Relaxed crystal structures

Zr3Ru4Al12 (P63/mmc), relaxed in r2SCAN:
{"group": "P6_3/mmc", "cell": {"a": 8.623, "c": 9.295}, "sites": [["Zr", "6h", 0.1934, 0.3868, 0.25], ["Ru", "6g", 0.5, 0, 0], ["Ru", "2a", 0, 0, 0], ["Al", "12k", 0.1631, 0.3262, 0.5767], ["Al", "6h", 0.5582, 0.1164, 0.25], ["Al", "4f", "1/3", "2/3", 0.0329], ["Al", "2b", 0, 0, 0.25]]}

Zr3Ru4Al12 (Cmcm), relaxed in r2SCAN:
{"group": "Cmcm", "cell": {"a": 8.608, "b": 14.929, "c": 9.349}, "sites": [["Zr", "4c", 0, 0.4381, 0.25], ["Zr", "8g", 0.2742, 0.1564, 0.25], ["Ru", "8e", 0.2582, 0, 0], ["Ru", "8f", 0, 0.7484, 0.0022], ["Al", "4c", 0, 0.2514, 0.25], ["Al", "4c", 0, 0.8107, 0.25], ["Al", "8g", 0.1582, 0.9726, 0.25], ["Al", "8f", 0, 0.9156, 0.9426], ["Al", "8f", 0, 0.4151, 0.9377], ["Al", "16h", 0.2528, 0.1675, 0.9246]]}

Zr3Fe4Al12 (P63/mmc), relaxed in r2SCAN:
{"group": "P6_3/mmc", "cell": {"a": 8.52, "c": 9.062}, "sites": [["Zr", "6h", 0.1965, 0.393, 0.25], ["Fe", "6g", 0.5, 0, 0], ["Fe", "2a", 0, 0, 0], ["Al", "12k", 0.1607, 0.3214, 0.5773], ["Al", "6h", 0.5562, 0.1124, 0.25], ["Al", "4f", "1/3", "2/3", 0.0189], ["Al", "2b", 0, 0, 0.25]]}

ZrIrAl5 (P4/mmm), relaxed in r2SCAN:
{"group": "P4/mmm", "cell": {"a": 4.194, "c": 6.762}, "sites": [["Zr", "1a", 0, 0, 0], ["Ir", "1b", 0, 0, 0.5], ["Al", "1c", 0.5, 0.5, 0], ["Al", "4i", 0, 0.5, 0.2986]]}

ZrCoAl5 (P4/mmm), relaxed in r2SCAN:
{"group": "P4/mmm", "cell": {"a": 4.091, "c": 6.668}, "sites": [["Zr", "1a", 0, 0, 0], ["Co", "1b", 0, 0, 0.5], ["Al", "1c", 0.5, 0.5, 0], ["Al", "4i", 0, 0.5, 0.3066]]}
